Relaxed structures from a DFT study of one Sb atom on free-standing monolayer h-BN with a 21.8° tilt boundary of pentagons and heptagons, with B-B bonds

They can include metastable forms and reference structures, such as a clean host or a free molecule. Learned potentials proposed many of the starting structures, and made any amorphous part.

A slab (B48N48Sb, net moment 1 μB), relaxed in r2SCAN+rVV10:
97
Lattice="13.252 0 0 0 19.331 0 0 0 14" pbc="T T F"
N 3.398 9.671 4.874
N 10.029 9.67 4.865
B 4.262 8.561 4.972
B 10.891 8.562 4.993
N 5.635 8.954 5.019
N 5.634 10.383 5.05
B 4.261 10.775 5.021
B 10.892 10.775 4.999
N 12.263 8.954 5.051
B 2.005 9.666 5.138
B 8.632 9.669 5.112
N 12.264 10.383 5.055
N 3.771 7.268 5.181
N 10.399 7.272 5.211
B 6.653 7.983 5.243
N 10.399 12.066 5.221
B 2.347 7.139 5.34
B 0.029 7.981 5.266
N 1.438 8.302 5.271
N 8.063 8.307 5.259
N 1.437 11.027 5.317
N 8.063 11.033 5.264
B 0.028 11.349 5.297
B 6.652 11.353 5.271
N 3.768 12.059 5.277
N 6.16 6.605 5.425
N 12.786 6.604 5.449
B 8.973 7.145 5.353
B 2.345 12.185 5.43
B 8.971 12.193 5.357
B 4.747 6.255 5.45
B 11.374 6.26 5.483
N 6.156 12.727 5.478
N 12.787 12.728 5.492
B 4.743 13.072 5.539
B 11.374 13.074 5.502
N 1.877 5.802 5.612
N 8.504 5.81 5.631
N 8.501 13.53 5.628
B 0.466 5.525 5.68
B 7.091 5.531 5.677
N 1.875 13.518 5.734
B 7.088 13.805 5.702
B 2.83 4.731 5.836
N 4.266 4.937 5.765
N 10.893 4.945 5.807
B 0.465 13.793 5.769
N 10.893 14.394 5.807
B 9.457 4.745 5.877
N 4.261 14.385 5.877
B 9.454 14.598 5.86
B 5.218 3.874 6.011
N 6.623 4.19 5.964
N 13.25 4.183 5.971
B 2.829 14.583 5.987
N 6.618 15.145 5.992
B 11.844 3.88 6.051
N 13.248 15.138 6.072
B 5.213 15.455 6.092
B 11.839 15.452 6.076
N 2.352 3.421 6.179
N 8.979 3.438 6.235
N 8.975 15.907 6.202
N 4.755 2.535 6.304
B 0.932 3.122 6.253
B 7.557 3.14 6.268
B 7.554 16.201 6.264
N 11.372 16.794 6.345
N 11.38 2.546 6.371
N 2.349 15.883 6.391
B 0.934 16.152 6.448
N 4.751 16.789 6.401
B 5.665 1.399 6.519
B 3.326 2.397 6.461
B 9.952 2.419 6.539
B 9.943 16.927 6.503
B 12.294 1.411 6.573
N 0.449 1.78 6.588
N 7.074 1.791 6.57
N 7.075 17.548 6.568
B 5.665 17.932 6.554
B 12.254 17.924 6.639
N 5.125 0 6.679
N 11.736 0.003 6.724
B 3.333 16.925 6.651
N 0.426 17.512 6.844
B 10.289 0.006 6.935
B 8.065 0.835 6.916
N 2.847 1.162 6.92
B 8.065 18.507 6.909
B 3.686 19.324 6.939
B 1.446 0.819 6.955
N 9.464 1.182 6.991
N 9.463 18.159 6.972
N 2.88 18.155 7.126
B 1.456 18.524 7.242
Sb 0.299 17.612 9.135

A slab (B48N48Sb, net moment 1 μB), relaxed in r2SCAN+rVV10:
97
Lattice="13.252 0 0 0 19.331 0 0 0 14" pbc="T T F"
N 3.396 9.664 4.789
N 10.021 9.664 4.794
B 4.257 8.557 4.915
B 10.884 8.557 4.914
N 12.257 10.381 4.943
B 4.257 10.773 4.896
B 10.884 10.773 4.897
N 12.257 8.95 4.954
N 5.629 8.951 4.965
B 1.997 9.665 5.014
B 8.623 9.665 5.03
N 5.629 10.38 4.952
N 3.766 7.263 5.116
N 10.392 7.264 5.122
B 0.022 7.972 5.15
N 1.431 11.037 5.138
B 0.022 11.36 5.131
B 6.647 11.356 5.149
N 3.766 12.07 5.08
N 10.392 12.068 5.091
B 2.339 7.129 5.237
B 6.647 7.977 5.169
N 1.431 8.295 5.155
N 8.057 8.299 5.176
N 8.056 11.032 5.161
B 2.339 12.204 5.206
B 8.965 12.196 5.234
N 6.152 6.595 5.342
N 12.781 6.588 5.319
B 8.965 7.136 5.259
N 6.152 12.738 5.31
N 12.781 12.745 5.289
B 4.74 13.088 5.326
B 11.367 13.088 5.329
B 4.74 6.246 5.363
B 11.368 6.245 5.36
N 1.871 13.552 5.442
B 0.46 5.502 5.526
N 1.871 5.782 5.477
N 8.496 5.795 5.519
N 8.495 13.538 5.489
B 0.459 13.832 5.492
B 7.082 13.817 5.539
N 4.258 4.92 5.648
B 7.083 5.516 5.571
N 4.258 14.414 5.61
N 10.887 14.409 5.632
B 2.824 4.71 5.71
B 9.45 4.726 5.745
N 10.887 4.924 5.663
B 2.824 14.624 5.673
B 9.45 14.607 5.715
N 13.245 4.149 5.787
N 6.612 4.17 5.846
N 6.612 15.163 5.813
N 13.245 15.184 5.754
B 5.205 3.855 5.891
B 11.838 3.856 5.893
B 5.205 15.479 5.858
B 11.837 15.476 5.863
N 2.347 15.936 6.03
B 0.929 3.1 6.104
B 7.548 3.122 6.15
N 2.348 3.398 6.066
N 8.97 3.418 6.102
N 8.97 15.914 6.072
B 0.929 16.232 6.072
B 7.547 16.211 6.12
N 4.739 2.515 6.193
N 11.375 2.527 6.231
N 4.739 16.818 6.165
N 11.374 16.805 6.205
B 5.65 1.389 6.423
B 3.318 2.381 6.404
B 9.946 2.402 6.414
B 9.945 16.928 6.388
B 3.317 16.95 6.375
N 7.062 17.556 6.446
B 5.649 17.942 6.407
B 12.286 1.4 6.477
N 0.45 1.774 6.53
N 7.062 1.775 6.467
N 0.449 17.555 6.507
B 12.285 17.93 6.461
N 5.085 -0.001 6.588
N 11.735 -0.001 6.625
B 8.059 0.827 6.826
B 8.059 18.5 6.815
B 10.288 19.329 6.845
N 9.46 1.176 6.897
N 9.459 18.151 6.88
B 3.653 19.329 6.918
N 2.849 1.194 7.019
N 2.849 18.132 7
B 1.431 1.057 7.297
B 1.431 18.265 7.281
Sb 0.853 19.313 9.211

A slab (B48N48Sb, net moment 1 μB), relaxed in r2SCAN+rVV10:
97
Lattice="13.252 0 0 0 19.331 0 0 0 14" pbc="T T F"
Sb 0.798 0.884 5.625
N 3.4 9.671 6.207
N 10.024 9.67 6.203
B 4.264 8.565 6.337
B 10.887 8.564 6.339
B 4.263 10.778 6.35
B 10.887 10.777 6.336
N 5.637 8.956 6.391
N 12.261 8.957 6.384
N 5.635 10.385 6.398
N 12.26 10.385 6.381
B 2.007 9.671 6.474
B 8.631 9.671 6.478
N 3.772 7.276 6.571
N 10.396 7.277 6.585
B 0.026 7.993 6.622
B 6.653 7.989 6.631
N 1.437 8.309 6.627
N 8.063 8.31 6.642
N 1.436 11.027 6.643
N 8.062 11.029 6.644
B 0.026 11.349 6.633
B 6.652 11.351 6.641
N 3.77 12.063 6.597
N 10.395 12.062 6.584
B 2.347 7.152 6.719
B 8.971 7.152 6.742
B 8.97 12.188 6.744
N 6.16 6.614 6.833
N 12.783 6.619 6.83
B 2.345 12.187 6.752
N 12.782 12.719 6.848
B 4.748 6.269 6.859
B 11.371 6.272 6.869
N 6.157 12.723 6.852
B 4.745 13.069 6.89
B 11.37 13.065 6.881
N 1.877 5.816 7.003
N 8.502 5.82 7.041
N 8.5 13.518 7.045
B 7.09 5.543 7.094
B 0.464 5.551 7.069
N 1.875 13.514 7.06
B 0.462 13.786 7.119
B 7.088 13.795 7.108
B 2.834 4.752 7.237
N 4.267 4.954 7.187
N 10.89 4.958 7.209
N 4.264 14.379 7.234
N 10.888 14.375 7.224
B 9.453 4.756 7.287
B 2.828 14.581 7.31
B 9.453 14.581 7.294
B 5.219 3.891 7.444
B 11.837 3.895 7.438
N 6.623 4.204 7.393
N 13.244 4.209 7.358
N 6.62 15.132 7.413
N 13.243 15.118 7.431
B 5.214 15.443 7.482
B 11.839 15.433 7.481
B 0.937 3.162 7.556
N 2.353 3.435 7.563
N 0.441 1.763 7.746
N 4.758 2.554 7.749
B 7.554 3.15 7.69
N 8.975 3.451 7.653
N 2.349 15.883 7.676
N 8.974 15.887 7.656
B 0.924 16.172 7.725
B 7.553 16.186 7.701
B 12.248 1.392 7.848
N 11.373 2.558 7.753
N 4.753 16.779 7.791
N 11.372 16.772 7.778
B 5.664 1.407 7.949
B 3.333 2.412 7.89
B 9.945 2.425 7.932
B 9.947 16.909 7.941
N 7.073 1.797 7.987
B 3.324 16.911 7.956
N 0.433 17.514 8.007
N 7.072 17.539 7.996
B 5.662 17.925 7.965
B 12.288 17.904 7.953
N 5.12 0.003 8.095
B 1.473 0.79 8.107
N 11.733 19.328 8.062
B 1.446 18.497 8.22
B 3.676 0.004 8.317
B 10.294 -0.002 8.306
B 8.067 0.833 8.305
N 2.852 1.182 8.339
B 8.066 18.503 8.313
N 9.467 1.178 8.359
N 2.844 18.16 8.375
N 9.465 18.155 8.375

A slab (B48N48Sb, net moment 1 μB), relaxed in r2SCAN+rVV10:
97
Lattice="13.252 0 0 0 19.331 0 0 0 14" pbc="T T F"
Sb 0.81 18.436 5.631
N 3.402 9.662 6.206
N 10.025 9.664 6.203
B 4.265 8.555 6.345
B 10.889 8.556 6.331
B 4.266 10.768 6.339
B 10.889 10.768 6.344
N 5.637 8.948 6.395
N 12.262 8.948 6.378
N 5.638 10.377 6.391
N 12.262 10.376 6.387
B 2.009 9.662 6.473
B 8.633 9.662 6.478
N 3.772 7.27 6.59
N 10.396 7.269 6.573
B 0.028 7.984 6.627
B 6.654 7.981 6.635
N 1.438 8.305 6.639
N 8.064 8.303 6.639
N 1.439 11.023 6.63
N 8.064 11.022 6.646
B 0.028 11.339 6.626
B 6.655 11.343 6.635
N 3.774 12.057 6.574
N 10.398 12.054 6.595
B 2.347 7.145 6.745
B 8.972 7.144 6.734
B 2.349 12.181 6.723
B 8.972 12.179 6.749
N 6.159 6.608 6.843
N 12.784 6.612 6.837
N 6.161 12.718 6.839
N 12.785 12.712 6.839
B 4.746 6.262 6.881
B 11.372 6.266 6.868
B 4.749 13.063 6.864
B 11.373 13.059 6.88
N 1.877 5.817 7.049
N 8.502 5.813 7.033
N 1.879 13.515 7.009
N 8.504 13.511 7.05
B 0.464 5.545 7.107
B 7.09 5.537 7.097
B 0.466 13.78 7.079
B 7.092 13.788 7.101
N 4.266 4.952 7.223
N 10.89 4.956 7.21
N 4.269 14.378 7.193
N 10.892 14.373 7.22
B 2.835 14.58 7.244
B 2.829 4.751 7.299
B 9.455 4.75 7.281
B 9.455 14.575 7.297
N 6.622 4.199 7.401
N 13.245 4.213 7.418
N 6.624 15.128 7.4
N 13.246 15.121 7.371
B 5.22 15.441 7.449
B 11.839 15.436 7.449
B 5.216 3.888 7.471
B 11.841 3.898 7.468
N 8.976 3.444 7.642
N 2.355 15.896 7.57
B 0.939 16.168 7.567
B 7.555 3.145 7.689
B 0.926 3.159 7.714
N 2.351 3.449 7.664
N 8.977 15.88 7.661
B 7.556 16.182 7.697
N 4.755 2.553 7.782
N 11.374 2.559 7.766
N 4.76 16.778 7.753
N 11.375 16.774 7.762
N 0.443 17.568 7.754
B 12.29 1.428 7.945
B 3.326 2.421 7.947
B 9.948 2.423 7.929
B 3.335 16.92 7.894
B 9.946 16.907 7.939
B 5.666 17.926 7.95
B 12.25 17.94 7.854
B 5.663 1.407 7.959
N 0.435 1.819 8
N 7.074 1.793 7.987
N 7.075 17.535 7.989
N 5.122 -0.001 8.093
N 11.735 0.004 8.06
B 1.474 18.543 8.112
B 1.448 0.835 8.215
B 3.678 -0.002 8.316
B 10.295 0.003 8.303
B 8.068 0.83 8.307
N 2.854 18.151 8.342
B 8.068 18.501 8.306
N 2.846 1.173 8.369
N 9.467 1.178 8.367
N 9.468 18.155 8.361

A slab (B48N48Sb, net moment 1 μB), relaxed in r2SCAN+rVV10:
97
Lattice="13.252 0 0 0 19.331 0 0 0 14" pbc="T T F"
Sb 11.884 0.042 5.623
N 3.404 9.666 6.198
N 10.027 9.666 6.187
B 4.267 8.559 6.337
B 10.891 8.56 6.327
B 4.267 10.772 6.335
B 10.891 10.771 6.333
N 5.64 8.952 6.387
N 12.265 8.951 6.375
N 5.64 10.38 6.387
N 12.265 10.38 6.379
B 2.011 9.666 6.472
B 8.636 9.665 6.475
N 3.775 7.274 6.587
N 10.399 7.278 6.59
B 0.031 7.989 6.633
B 6.656 7.988 6.637
N 1.441 8.309 6.64
N 8.066 8.309 6.645
N 1.441 11.023 6.639
B 0.03 11.341 6.636
B 6.656 11.343 6.64
N 3.775 12.059 6.582
N 10.398 12.052 6.603
B 2.35 7.151 6.746
N 8.065 11.021 6.651
B 2.35 12.181 6.743
B 8.975 7.154 6.756
B 8.974 12.176 6.766
B 4.75 6.27 6.884
B 11.375 6.281 6.904
N 6.162 6.615 6.852
N 12.788 6.62 6.858
N 6.161 12.716 6.853
N 12.788 12.709 6.867
B 11.374 13.048 6.917
B 4.749 13.063 6.881
B 7.093 5.548 7.124
B 0.469 5.551 7.123
N 1.882 5.823 7.056
N 8.504 5.828 7.076
N 1.881 13.509 7.053
N 8.503 13.501 7.087
B 0.468 13.778 7.128
B 7.092 13.782 7.13
N 4.27 4.959 7.23
N 4.269 14.374 7.224
B 2.835 4.761 7.309
B 9.458 4.773 7.343
N 10.892 4.981 7.278
N 10.891 14.347 7.295
B 2.834 14.573 7.301
N 0.001 4.219 7.439
N 6.624 4.209 7.426
B 9.457 14.556 7.358
N -0.001 15.11 7.45
N 6.623 15.122 7.431
B 5.219 3.896 7.482
B 11.845 3.923 7.526
B 5.218 15.437 7.479
B 11.844 15.403 7.547
B 0.938 3.166 7.726
B 7.558 3.159 7.721
N 2.358 3.459 7.682
N 8.977 3.466 7.706
N 2.356 15.877 7.666
N 8.975 15.862 7.722
B 0.936 16.166 7.72
B 7.556 16.172 7.731
B 12.304 1.455 7.848
N 4.755 2.557 7.785
N 11.376 2.597 7.84
N 4.753 16.777 7.776
N 11.376 16.728 7.871
B 3.325 16.909 7.937
B 12.296 17.865 7.903
B 5.662 1.412 7.96
N 0.459 1.816 8.012
N 7.073 1.799 7.995
B 3.327 2.427 7.954
B 9.956 2.447 7.967
B 9.952 16.881 7.99
N 0.454 17.519 8.001
N 7.071 17.531 8.003
B 5.661 17.921 7.959
N 11.738 19.324 7.962
N 5.115 0.001 8.086
B 10.271 19.328 8.246
B 3.672 0.003 8.308
B 1.442 0.838 8.309
B 8.066 0.83 8.283
N 9.469 1.175 8.327
N 9.467 18.152 8.347
B 1.441 18.501 8.296
B 8.064 18.5 8.292
N 2.843 1.179 8.377
N 2.839 18.157 8.357

A slab (B48N48Sb, net moment 1 μB), relaxed in r2SCAN+rVV10:
97
Lattice="13.252 0 0 0 19.331 0 0 0 14" pbc="T T F"
Sb 0.849 19.282 4.795
B 1.428 1.046 6.697
B 1.427 18.256 6.738
N 2.846 1.187 6.973
N 2.845 18.125 7.02
N 9.457 1.17 7.091
N 9.456 18.146 7.142
B 3.65 19.323 7.087
B 8.056 0.822 7.167
B 8.056 18.496 7.201
B 10.285 19.324 7.161
N 5.081 19.327 7.417
N 11.732 19.326 7.381
B 12.283 1.398 7.513
N 0.446 1.771 7.458
N 7.059 1.774 7.515
N 0.445 17.555 7.519
B 5.647 1.388 7.566
B 3.315 2.38 7.576
B 9.943 2.402 7.561
B 9.942 16.929 7.646
N 7.058 17.555 7.58
B 5.646 17.941 7.614
B 12.282 17.928 7.562
N 11.371 2.527 7.746
B 3.314 16.95 7.656
N 4.736 2.515 7.786
B 7.544 3.123 7.82
N 11.371 16.807 7.83
B 0.926 3.1 7.873
N 2.345 3.398 7.907
N 8.967 3.421 7.863
B 7.544 16.213 7.916
N 4.736 16.82 7.867
N 2.344 15.939 8.009
N 8.967 15.918 7.97
B 0.925 16.235 7.965
B 5.202 3.857 8.076
B 11.835 3.858 8.076
N 6.609 4.174 8.117
N 13.242 4.151 8.183
B 9.447 4.729 8.216
N 6.609 15.167 8.225
B 5.202 15.482 8.179
B 11.834 15.48 8.179
B 2.821 4.713 8.257
N 4.255 4.923 8.315
N 10.884 4.927 8.299
B 9.446 14.611 8.327
N 13.241 15.188 8.288
B 0.456 5.504 8.442
B 7.08 5.52 8.389
N 8.492 5.799 8.441
N 4.255 14.418 8.428
N 10.883 14.413 8.412
B 2.82 14.627 8.367
N 1.868 5.784 8.49
N 8.492 13.541 8.548
B 0.456 13.835 8.547
B 7.079 13.82 8.496
B 4.737 6.248 8.6
B 11.365 6.248 8.603
N 6.149 6.598 8.621
N 12.778 6.59 8.649
N 1.867 13.555 8.596
B 2.336 7.131 8.735
B 8.962 7.138 8.707
N 6.149 12.74 8.719
N 12.777 12.748 8.745
B 4.737 13.09 8.706
B 11.364 13.09 8.708
N 10.389 7.266 8.843
B 0.019 7.973 8.829
B 6.644 7.978 8.806
N 1.428 8.296 8.828
N 8.053 8.3 8.802
B 2.336 12.205 8.82
B 8.962 12.198 8.793
N 3.763 7.264 8.851
N 1.428 11.038 8.876
N 8.053 11.033 8.851
B 0.019 11.361 8.887
B 6.644 11.356 8.866
N 3.762 12.071 8.945
N 10.388 12.069 8.938
N 5.626 8.95 9.021
N 12.253 8.948 9.033
B 1.994 9.665 8.983
B 8.62 9.665 8.965
B 4.254 8.556 9.065
B 10.881 8.556 9.066
N 5.626 10.378 9.051
N 12.253 10.379 9.062
B 4.254 10.771 9.113
B 10.88 10.771 9.113
N 3.393 9.661 9.205
N 10.018 9.661 9.199

A slab (B48N48Sb, net moment 1 μB), relaxed in r2SCAN+rVV10:
97
Lattice="13.252 0 0 0 19.331 0 0 0 14" pbc="T T F"
Sb 2.164 19.305 5.204
N 3.388 9.658 6.641
N 10.014 9.658 6.641
B 4.251 8.551 6.77
B 10.877 8.551 6.771
N 5.624 8.944 6.819
N 12.25 8.944 6.819
N 5.624 10.372 6.819
N 12.25 10.372 6.82
B 4.251 10.765 6.771
B 10.877 10.765 6.772
B 1.994 9.658 6.902
B 8.62 9.658 6.902
N 3.759 7.262 7.001
N 10.385 7.262 7.002
B 0.015 7.975 7.049
B 6.641 7.975 7.05
N 3.759 12.054 7.002
N 10.385 12.053 7.004
N 1.425 8.296 7.057
N 8.051 8.297 7.058
N 1.425 11.02 7.058
N 8.051 11.019 7.059
B 0.015 11.341 7.051
B 6.641 11.341 7.05
N 6.146 6.599 7.246
N 12.773 6.599 7.247
B 2.333 7.136 7.151
B 8.96 7.136 7.152
B 2.334 12.18 7.152
B 8.96 12.179 7.154
N 6.146 12.717 7.248
N 12.773 12.717 7.249
B 4.734 6.253 7.278
B 11.36 6.253 7.28
B 4.734 13.063 7.28
B 11.36 13.062 7.283
N 1.864 5.801 7.436
N 8.49 5.802 7.438
N 1.864 13.514 7.439
N 8.49 13.513 7.44
B 0.452 5.525 7.495
B 7.078 5.526 7.495
B 0.452 13.79 7.498
B 7.078 13.79 7.497
N 4.253 4.937 7.604
N 10.879 4.938 7.607
N 4.253 14.378 7.607
N 10.879 14.377 7.611
B 2.817 4.735 7.676
B 9.443 4.737 7.678
B 2.817 14.581 7.68
B 9.443 14.579 7.682
N 6.609 4.185 7.789
N 13.236 4.185 7.791
N 6.609 15.13 7.792
N 13.236 15.13 7.795
B 5.203 3.875 7.852
B 11.83 3.875 7.854
B 5.203 15.441 7.855
B 11.83 15.44 7.858
N 2.338 3.428 8.036
N 8.964 3.43 8.035
N 2.338 15.887 8.041
N 8.964 15.886 8.039
B 0.917 3.132 8.085
B 7.543 3.132 8.08
B 0.917 16.183 8.089
B 7.543 16.183 8.084
N 4.739 2.538 8.16
N 11.366 2.538 8.159
N 4.739 16.778 8.164
N 11.366 16.777 8.163
B 5.649 1.397 8.35
B 3.312 2.407 8.333
B 9.938 2.408 8.326
B 3.312 16.908 8.338
B 9.938 16.907 8.33
B 12.276 1.397 8.351
N 0.433 1.783 8.391
N 7.059 1.782 8.382
N 0.433 17.532 8.395
N 7.059 17.534 8.385
B 5.649 17.918 8.352
B 12.276 17.918 8.353
N 5.099 19.323 8.492
N 11.727 19.323 8.487
B 1.43 0.823 8.719
B 8.055 0.822 8.71
B 1.43 18.493 8.722
B 8.055 18.494 8.712
B 3.66 19.323 8.733
B 10.286 19.323 8.716
N 2.829 1.17 8.792
N 9.454 1.169 8.771
N 2.83 18.145 8.796
N 9.454 18.147 8.774

A slab (B48N48Sb, net moment 1 μB), relaxed in r2SCAN+rVV10:
97
Lattice="13.252 0 0 0 19.331 0 0 0 14" pbc="T T F"
N 3.399 9.653 4.788
N 10.024 9.653 4.792
B 4.26 8.543 4.891
B 10.887 8.543 4.891
N 5.632 8.936 4.948
N 12.26 8.935 4.939
B 4.26 10.759 4.918
B 10.887 10.759 4.918
B 2 9.651 5.014
B 8.627 9.651 5.028
N 5.632 10.366 4.965
N 12.26 10.366 4.956
N 3.769 7.245 5.07
N 10.395 7.247 5.079
B 0.025 7.955 5.122
B 6.65 7.96 5.141
N 1.434 8.278 5.131
N 3.769 12.053 5.126
N 10.395 12.051 5.134
B 2.342 7.111 5.195
B 8.968 7.119 5.221
N 8.06 8.283 5.153
N 1.434 11.02 5.161
N 8.06 11.016 5.182
B 0.025 11.343 5.158
B 6.65 11.339 5.176
B 2.342 12.186 5.248
B 4.743 6.226 5.312
B 11.37 6.227 5.312
N 6.155 6.577 5.296
N 12.784 6.569 5.274
B 8.968 12.178 5.272
N 12.784 12.726 5.334
N 1.874 5.762 5.425
N 6.155 12.719 5.356
B 4.743 13.069 5.378
B 11.371 13.069 5.378
B 0.463 5.482 5.476
B 7.086 5.497 5.523
N 8.498 5.776 5.471
N 1.874 13.532 5.494
N 8.499 13.518 5.538
B 0.463 13.812 5.543
N 4.261 4.899 5.593
N 10.89 4.904 5.611
B 7.086 13.797 5.589
N 13.248 4.129 5.737
B 2.827 4.69 5.656
B 9.453 4.706 5.695
N 4.261 14.394 5.667
N 10.89 14.389 5.684
B 2.827 14.604 5.728
B 5.208 3.835 5.842
B 11.84 3.837 5.845
N 6.615 4.151 5.796
B 9.453 14.588 5.766
N 13.248 15.165 5.805
N 6.615 15.143 5.863
B 5.208 15.46 5.908
B 11.841 15.457 5.911
N 2.351 3.378 6.015
B 0.932 3.082 6.058
B 7.55 3.104 6.106
N 8.973 3.4 6.055
N 2.351 15.917 6.082
N 8.973 15.896 6.119
B 0.932 16.214 6.118
N 4.742 2.497 6.154
N 11.377 2.51 6.192
B 7.55 16.193 6.164
N 4.742 16.8 6.205
N 11.378 16.788 6.244
B 5.652 1.375 6.401
N 7.065 1.761 6.439
B 3.321 2.366 6.365
B 9.948 2.387 6.377
B 3.321 16.935 6.416
B 9.949 16.913 6.426
B 5.653 17.927 6.429
B 12.288 1.387 6.454
N 0.452 1.76 6.499
N 0.452 17.542 6.538
N 7.065 17.541 6.475
B 12.289 17.916 6.484
N 5.088 19.318 6.588
N 11.738 19.318 6.625
B 8.062 0.818 6.811
B 8.062 18.491 6.829
B 10.292 19.32 6.844
N 9.463 1.167 6.875
N 9.463 18.142 6.902
B 3.656 19.321 6.919
N 2.852 1.187 6.996
N 2.852 18.125 7.025
B 1.434 1.054 7.277
B 1.434 18.264 7.302
Sb 0.855 0.015 9.212

A slab (B48N48Sb, net moment 1 μB), relaxed in r2SCAN+rVV10:
97
Lattice="13.252 0 0 0 19.331 0 0 0 14" pbc="T T F"
N 2.893 1.164 5.223
N 9.52 1.166 5.2
N 2.893 18.143 5.228
N 9.52 18.141 5.206
B 1.494 0.817 5.286
B 8.121 0.818 5.273
B 1.494 18.489 5.289
B 8.121 18.489 5.277
B 3.724 19.319 5.283
B 10.351 19.319 5.264
N 5.165 19.319 5.511
N 11.79 19.319 5.506
B 5.715 1.394 5.643
B 12.34 1.393 5.645
N 0.498 1.778 5.612
N 7.125 1.779 5.601
N 0.498 17.53 5.618
N 7.125 17.529 5.608
B 5.715 17.914 5.648
B 12.34 17.915 5.65
B 3.377 2.405 5.666
B 10.003 2.404 5.657
B 3.377 16.903 5.675
B 10.003 16.904 5.666
N 4.805 2.535 5.832
N 11.43 2.534 5.831
N 4.805 16.773 5.841
N 11.43 16.774 5.84
B 0.982 3.129 5.911
B 7.608 3.129 5.905
B 0.982 16.18 5.921
B 7.608 16.18 5.915
N 2.403 3.426 5.955
N 9.029 3.425 5.952
N 2.403 15.882 5.967
N 9.029 15.884 5.964
B 5.269 3.872 6.136
B 11.894 3.871 6.139
B 5.269 15.437 6.148
B 11.894 15.438 6.15
N 0.048 4.182 6.202
N 6.674 4.182 6.198
N 0.048 15.127 6.213
N 6.674 15.127 6.21
B 2.882 4.733 6.312
B 9.508 4.732 6.313
B 2.882 14.576 6.325
B 9.508 14.577 6.325
N 4.318 4.935 6.383
N 10.944 4.934 6.385
N 4.318 14.374 6.396
N 10.944 14.375 6.398
B 0.517 5.522 6.496
B 7.143 5.522 6.495
B 0.517 13.787 6.508
B 7.143 13.787 6.506
N 1.929 5.799 6.554
N 8.555 5.798 6.554
N 1.929 13.51 6.566
N 8.555 13.511 6.565
B 4.799 6.25 6.711
B 11.425 6.249 6.713
N 6.212 6.596 6.744
N 12.837 6.595 6.746
B 4.799 13.059 6.723
B 11.425 13.059 6.724
B 2.398 7.133 6.841
B 9.025 7.132 6.841
B 9.025 12.176 6.85
N 6.212 12.713 6.755
N 12.837 12.713 6.756
B 0.08 7.971 6.945
B 6.706 7.971 6.944
N 1.49 8.293 6.938
N 8.116 8.292 6.937
N 1.49 11.016 6.943
N 8.116 11.016 6.941
B 2.398 12.176 6.85
N 3.824 7.259 6.99
N 10.45 7.258 6.991
B 0.08 11.337 6.951
B 6.706 11.337 6.95
N 3.824 12.05 7
N 10.45 12.05 7
B 2.058 9.654 7.096
B 8.685 9.654 7.095
B 4.316 8.547 7.224
B 10.942 8.547 7.225
N 5.689 8.939 7.176
N 12.315 8.939 7.178
N 5.689 10.368 7.18
N 12.315 10.368 7.18
B 4.316 10.76 7.23
B 10.942 10.76 7.229
N 3.453 9.653 7.357
N 10.079 9.653 7.356
Sb 8.888 0.008 8.8
